Relaxed structures: amorphous Si61Mg39 oxynitride with 33% N

A learned potential made each cell by melting and quenching, and set its density. DFT then relaxed only the atoms.

A cell of the glass (Mg13N16O31Si21), relaxed in r2SCAN:
81
Lattice="9.9483 0 0 0 9.9483 0 0 0 9.9483" pbc="T T T"
O 1.502 6.981 0.056
O 6.496 2.844 0.218
N 6.331 7.297 0.187
O 5.783 0.327 0.479
Mg 5.431 4.438 0.513
Si 2.056 8.403 0.494
Mg 2.374 5.282 0.648
O 3.705 8.295 0.608
O 1.572 2.167 1.183
N 8.371 6.224 1.239
Mg 7.956 2.118 1.36
Si 9.536 4.779 1.458
O 3.882 3.946 1.745
Si 6.691 6.792 1.816
O 1.447 9.071 1.823
Mg 3.364 2.007 2.02
O 1.035 5.148 2.12
Si 5.909 9.903 2.116
N 6.005 5.345 2.349
N 8.865 3.548 2.381
O 4.413 0.338 2.675
N 7.16 0.864 2.757
N 6.076 8.154 2.762
Si 4.458 4.953 2.949
Mg 0.585 2.402 2.955
O 3.422 6.196 3.15
Mg 3.895 8.153 3.22
Mg 7.644 4.748 3.494
Si 1.092 8.942 3.465
O 2.569 2.422 3.705
Mg 1.481 5.962 3.802
O 0.473 7.555 3.845
O 0.158 0.301 3.917
O 2.506 9.228 4.149
O 4.644 4.118 4.338
Si 7.059 0.805 4.439
Si 6.26 7.971 4.611
Mg 3.963 0.439 4.849
O 6.843 6.52 4.949
O 8.823 4.775 4.99
O 7.247 9.205 4.979
N 5.727 1.591 5.111
Si 2.233 3.018 5.149
N 0.635 2.417 5.305
N 4.736 8.354 5.274
O 8.298 1.434 5.369
Si 9.852 0.879 5.466
Si 5.078 3.064 5.516
N 1.631 4.631 5.514
Si 9.876 3.916 5.837
N 3.51 2.583 6.222
Mg 7.444 5.364 6.393
O 6.092 3.874 6.505
O 2.81 6.886 6.719
Si 3.866 8.16 6.691
N 0.225 0.038 6.914
Mg 7.369 2.406 6.858
O 3.007 9.622 6.945
Si 2.024 5.477 6.998
N 9.013 3.568 7.258
N 0.522 5.857 7.595
Si 1.68 0.303 7.76
Si 3.178 2.787 7.901
O 2.842 4.404 8.014
O 4.708 7.938 8.08
O 6.875 1.087 8.191
Mg 0.523 7.673 8.319
N 1.782 1.924 8.4
Si 9.454 4.746 8.353
Mg 8.612 0.138 8.516
O 8.01 5.674 8.529
O 4.438 2.23 8.817
O 8.708 8.177 8.999
O 1.59 9.273 9.097
Si 5.882 1.58 9.361
Si 7.926 6.921 9.646
Si 4.712 7.341 9.591
O 9.315 1.433 9.834
Si 0.688 2.383 9.783
N 0.15 4.105 9.815
O 4.182 5.834 9.793

A cell of the glass (Mg14N16O32Si21), relaxed in r2SCAN:
83
Lattice="10.0143 0 0 0 10.0143 0 0 0 10.0143" pbc="T T T"
Si 3.187 1.957 0.129
N 0.985 6.028 0.136
Mg 7.29 3.994 0.179
N 5.74 5.347 0.327
Si 8.59 1.635 0.444
O 9.27 3.115 0.417
Si 9.401 6.519 0.535
O 3.687 0.437 0.553
N 6.919 2.011 0.716
Si 4.899 9.303 0.849
O 0.986 9.648 0.958
Mg 0.808 4.032 1.095
N 2.782 3.149 1.252
Mg 2.402 7.168 1.341
N 4.381 7.699 1.285
O 9.2 7.935 1.361
Si 5.109 6.167 1.626
O 8.797 5.504 1.721
N 8.633 0.667 1.935
Si 9.663 9.384 1.912
Si 6.898 1.002 2.089
N 5.754 9.84 2.205
O 6.523 6.629 2.587
Si 2.911 4.014 2.674
N 3.943 5.451 2.748
O 1.421 4.671 2.883
Si 7.921 5.911 3.076
N 2.136 7.585 3.396
Mg 5.857 8.295 3.405
O 6.678 1.824 3.565
O 7.456 4.418 3.558
O 10.008 9.124 3.619
O 2.095 0.549 3.88
Si 3.468 6.616 4.008
O 3.144 3.072 4.086
Si 1.655 9.014 4.132
N 8.791 6.776 4.233
Mg 0.756 5.92 4.277
Si 7.227 3.087 4.382
O 7.303 9.145 4.475
O 4.694 7.421 4.668
Si 2.919 1.618 4.848
Si 8.688 8.386 4.753
O 8.579 2.586 5.144
Mg 6.078 0.586 5.171
O 4.203 0.782 5.306
O 2.843 5.841 5.302
O 0.465 4.409 5.496
O 6.172 3.203 5.618
Mg 2.38 4.089 5.829
O 1.799 8.83 5.78
Si 9.296 3.639 6.176
N 9.217 8.767 6.328
N 2.221 2.035 6.372
O 8.079 4.709 6.652
Mg 4.329 6.777 6.704
Mg 3.054 0.084 6.966
Si 6.531 4.053 6.994
Si 0.71 8.284 6.958
O 6.562 0.336 7.123
O 5.331 5.073 7.215
O 4.364 8.742 7.234
Mg 8.549 0.509 7.314
Mg 8.485 6.732 7.334
O 9.778 2.597 7.356
N 0.622 6.692 7.392
O 6.635 7.57 7.53
Si 1.398 2.563 7.763
Si 5.855 8.986 7.817
O 1.733 4.178 8.007
O 1.298 9.274 8.183
O 6.853 3.157 8.271
O 3.189 6.167 8.446
Si 1.601 5.859 8.499
Mg 5.956 1.515 9.007
Mg 4.405 4.596 8.997
O 4.254 2.549 9.052
N 9.14 0.581 9.224
N 1.743 1.634 9.162
O 8.354 6.447 9.333
Si 0.75 0.258 9.419
Mg 6.487 7.116 9.515
N 5.884 9.271 9.466

A cell of the glass (Mg14N16O32Si21), relaxed in r2SCAN:
83
Lattice="10.0143 0 0 0 10.0143 0 0 0 10.0143" pbc="T T T"
Si 6.941 9.715 0.233
N 8.459 5.713 0.298
Si 1.785 0.598 0.494
O 6.701 3.336 0.501
O 3.844 7.922 0.468
N 6.576 8.049 0.638
O 2.636 3.993 0.896
Si 6.326 1.741 1.123
Si 7.751 4.413 1.186
Mg 4.643 4.421 1.309
Si 7.633 6.899 1.307
N 7.681 0.657 1.427
O 0.855 1.534 1.451
O 1.638 7.089 1.679
O 2.352 9.634 1.732
Si 2.892 8.113 1.758
Mg 0.758 3.439 1.938
N 6.833 5.572 2.08
O 8.742 3.616 2.169
O 8.651 7.717 2.274
N 5.513 2.271 2.534
Mg 8.03 9.524 3.006
Mg 0.099 6.664 3.053
O 4.511 5.182 3.203
O 3.576 7.824 3.233
Mg 1.225 0.743 3.295
Mg 7.246 3.057 3.534
O 1.117 4.742 3.462
Si 6.025 5.666 3.563
Si 4.718 1.291 3.699
O 5.518 9.755 3.657
Mg 2.846 5.827 3.821
O 6.061 7.258 3.933
N 3.063 0.955 3.999
Si 4.886 8.345 4.148
O 0.374 2.492 4.376
N 9.47 0.032 4.468
O 6.841 4.735 4.571
O 9.864 7.311 4.899
Si 1.179 3.992 4.993
N 7.738 2.12 5.221
Si 9.305 1.567 5.263
N 4.926 1.954 5.302
Si 3.241 1.523 5.605
O 2.451 3.052 5.623
O 2.031 5.422 5.591
Si 9.433 8.735 5.596
O 4.391 8.184 5.652
Si 6.356 1.942 6.204
O 9.945 4.172 6.159
Mg 7.738 4.338 6.236
O 7.854 8.642 6.279
Mg 1.031 6.854 6.59
N 0.489 8.996 6.834
N 2.981 0.642 7.026
O 9.778 1.751 6.959
Mg 3.131 4.383 7.007
O 4.491 5.8 6.988
O 6.212 0.518 7.073
Si 4.225 7.4 7.099
O 6.42 3.187 7.219
Si 6.811 9.061 7.478
Si 0.198 3.278 7.579
Si 1.997 9.374 7.571
O 7.553 5.697 7.681
N 2.679 7.755 7.693
N 5.51 8.072 8.11
Mg 5.728 4.731 8.242
Mg 9.587 0.094 8.266
N 1.636 3.55 8.286
O 0.14 6.364 8.332
Mg 4.439 1.257 8.459
O 9.028 3.844 8.531
O 4.166 3.431 8.692
Si 8.818 5.513 8.66
O 7.811 9.432 8.783
N 1.283 9.602 9.252
Mg 1.451 7.411 9.421
Si 2.737 3.219 9.48
Si 5.265 7.423 9.742
O 5.162 5.817 9.822
N 5.639 0.736 9.944
O 2.906 1.604 9.873

A cell of the glass (Mg12N14O31Si20), relaxed in r2SCAN:
77
Lattice="9.7887 0 0 0 9.7887 0 0 0 9.7887" pbc="T T T"
O 4.532 2.743 0.062
O 2.029 8.915 0.064
Mg 8.349 7.931 0.333
Si 5.493 1.492 0.526
N 7.161 1.75 0.516
N 1.752 1.648 0.719
O 6.99 4.495 0.68
O 9.361 9.678 0.685
N 0.507 4.509 0.792
O 2.611 6.302 0.855
Si 6.108 5.801 1.046
Si 1.169 0.109 1.127
Si 1.082 2.976 1.471
N 6.977 7.162 1.565
Si 1.587 5.41 1.839
Mg 4.22 3.49 1.851
Mg 7.81 3.272 2.134
O 4.982 1.465 2.164
O 2.322 3.933 2.237
N 5.076 5.298 2.377
O 4.522 8.331 2.48
O 9.742 2.581 2.568
Si 6.119 8.058 2.729
N 1.396 9.365 2.703
O 6.886 9.486 2.937
N 1.161 6.365 3.101
Mg 3.721 6.79 3.367
Si 6.007 0.986 3.459
O 6.963 2.25 3.637
Mg 3.45 9.69 3.558
O 7.594 4.792 3.658
Si 1.152 7.98 3.705
Si 6.082 5.374 3.785
Mg 0.614 1.221 3.868
N 6.012 7.082 4.257
Mg 9.116 5.961 4.492
O 5.028 0.517 4.608
O 2.446 1.285 4.62
O 2.594 8.013 4.636
N 9.588 8.057 4.7
O 5.12 4.569 4.86
Mg 7.94 2.803 5.202
N 9.107 1.13 5.497
O 2.556 4.479 5.645
Si 8.967 9.212 5.721
N 9.561 4.304 5.848
Si 6.645 7.391 5.838
Si 4.122 4.187 6.043
Si 2.942 1.562 6.122
O 7.346 8.888 6.084
N 7.736 6.258 6.201
O 4.178 2.615 6.393
Si 1.26 3.954 6.539
Mg 2.214 8.521 6.539
Si 8.229 4.837 6.806
N 1.557 2.276 6.923
O 7.171 3.608 6.896
O 0.371 9.355 7.03
O 3.267 0.288 7.086
Si 0.103 1.307 7.059
O 5.398 7.571 7.059
O 4.448 5.105 7.323
Mg 5.929 9.398 7.824
O 1.437 4.767 7.979
Si 4.587 6.507 8.05
O 3.057 7.238 8.178
N 8.991 1.785 8.372
O 8.645 4.982 8.435
Mg 7.429 3.304 8.886
O 7.558 9.188 8.863
Mg 3.184 1.339 8.983
Si 0.321 5.186 9.056
O 4.921 0.317 9.348
O 0.517 6.855 9.266
Si 8.267 0.752 9.465
O 5.25 6.304 9.472
Si 2.094 7.356 9.529

A cell of the glass (Mg13N16O31Si21), relaxed in r2SCAN:
81
Lattice="9.9483 0 0 0 9.9483 0 0 0 9.9483" pbc="T T T"
O 7.392 6.248 0.013
O 5.668 1.76 0.156
O 3.322 6.595 0.242
N 3.317 0.165 0.364
O 0.674 5.563 0.749
N 0.721 0.811 0.783
Si 1.781 6.726 0.789
Mg 4.023 8.319 0.891
O 8.143 1.089 0.966
N 5.991 8.309 1.052
O 7.899 4.014 1.163
Si 2.28 0.923 1.518
Si 7.337 5.485 1.477
Mg 6.77 2.437 1.617
O 2.566 2.576 1.648
Si 9.344 0.223 1.687
O 9.136 8.52 1.779
Mg 9.664 4.443 2.187
O 8.57 6.156 2.375
O 1.97 7.336 2.361
N 6.019 5.922 2.453
Si 5.877 7.662 2.615
O 3.806 4.66 2.825
Si 2.617 3.586 2.987
O 4.332 8.054 3.033
N 2.425 0.078 3.051
Si 8.685 7.635 3.119
O 1.322 4.57 3.241
O 9.409 0.479 3.287
N 6.085 3.25 3.34
Si 2.726 8.362 3.418
O 9.103 3.044 3.543
Si 5.307 4.716 3.48
N 7.15 8.212 3.691
O 4.735 0.98 3.789
Si 8.781 1.639 4.248
Si 3.172 1.09 4.267
N 2.563 2.619 4.327
Si 5.788 2.044 4.441
Mg 1.303 6.166 4.41
O 9.622 7.321 4.368
N 7.176 1.034 4.589
Mg 0.77 3.291 4.89
N 2.287 7.914 4.968
Si 7.075 9.318 5.022
O 5.206 5.15 5.061
N 9.606 1.746 5.732
N 3.232 0.472 5.883
O 0.651 4.934 5.932
O 5.806 8.76 5.904
N 5.135 2.556 5.992
O 8.386 9.218 6.08
Si 2.345 9.004 6.243
Mg 9.575 7.633 6.321
Si 5.571 4.235 6.41
O 7.129 4.213 6.714
Si 9.483 0.421 6.766
Si 4.201 1.474 6.927
Mg 8.514 3.017 7.002
N 0.872 9.337 7.111
O 3.458 8.267 7.346
Si 5.069 8.753 7.341
O 4.651 4.812 7.627
Si 0.556 5.078 7.568
O 9.576 6.39 7.788
N 5.222 0.335 7.998
O 8.735 1.148 8.089
O 2.053 5.328 8.116
Mg 3.679 6.446 8.22
N 3.381 2.023 8.309
O 9.888 3.704 8.251
O 5.555 7.559 8.384
Mg 3.208 3.898 8.542
O 7.89 8.577 9.047
Mg 1.569 9.617 9.122
Mg 7.156 0.498 9.243
Si 4.37 1.123 9.377
Mg 9.603 2.224 9.582
Mg 9.334 7.113 9.576
Si 6.682 7.701 9.63
O 1.15 7.915 9.835

A cell of the glass (Mg14N16O32Si21), relaxed in r2SCAN:
83
Lattice="10.0143 0 0 0 10.0143 0 0 0 10.0143" pbc="T T T"
O 9.683 2.698 0.021
O 8.02 0.674 0.069
O 7.511 7.461 0.154
N 5.314 9.011 0.3
O 2.522 4.269 0.442
Si 7.484 5.817 0.542
N 0.816 9.194 0.494
Mg 4.582 4.449 0.61
O 2.341 1.518 0.973
Si 8.751 1.796 0.972
Mg 8.674 8.987 0.982
Si 2.223 5.719 1.119
Si 3.97 1.651 1.295
O 8.93 5.731 1.298
Si 1.248 0.367 1.536
O 3.802 6.047 1.534
N 6.298 5.399 1.721
Si 5.427 9.115 1.942
O 9.792 0.964 1.996
O 7.688 2.463 1.984
O 4.436 3.025 2.139
O 7.013 9.465 2.404
N 4.41 0.467 2.455
N 1.284 5.779 2.504
Si 5.02 6.116 2.622
Si 9.726 6.328 2.608
O 9.273 7.912 2.917
O 1.821 0.103 3.1
Mg 7.688 4.095 3.069
N 5.049 7.799 3.102
Mg 7.166 1.139 3.499
Mg 7.363 8.011 3.749
Si 3.302 0.557 3.845
Si 4.648 3.237 3.845
O 9.117 5.426 3.844
Mg 0.826 4.3 3.871
N 4.614 4.983 3.989
O 9.465 2.927 4.121
Mg 0.229 9.384 4.207
N 3.311 2.234 4.456
N 6.212 2.772 4.493
O 6.82 6.268 4.485
Si 4.81 8.424 4.762
O 8.609 0.534 4.956
O 6.249 9.146 4.981
N 3.551 9.47 5.066
Si 5.526 5.702 5.271
Si 9.447 1.928 5.372
O 1.742 4.039 5.63
Mg 8.313 5.81 5.614
O 4.705 7.072 5.769
O 0.915 8.495 5.798
N 0.965 1.421 5.901
Si 2.312 2.477 5.952
O 8.468 7.757 6.13
Si 6.606 2.943 6.189
O 0.132 5.966 6.41
Mg 7.444 9.42 6.423
O 8.314 2.744 6.45
N 6.278 4.721 6.516
Mg 2.163 9.785 6.636
Si 9.974 7.605 6.709
Si 1.366 4.987 6.962
O 2.619 5.807 7.336
N 5.947 2.001 7.436
N 3.01 2.324 7.512
Mg 3.732 7.226 7.707
O 0.631 4.036 8.008
O 6.723 9.07 8.133
Si 4.53 2.554 8.17
Si 6.067 5.18 8.231
O 0.11 7.874 8.291
O 2.557 8.73 8.263
Mg 8.849 3.58 8.492
N 5.432 6.681 8.584
O 4.837 4.108 8.701
N 7.459 4.87 9.135
Mg 6.288 0.645 9.183
Si 6.183 8.022 9.261
Si 1.403 8.2 9.301
Mg 1.568 2.988 9.372
O 4.641 1.851 9.811
O 1.874 6.786 9.957
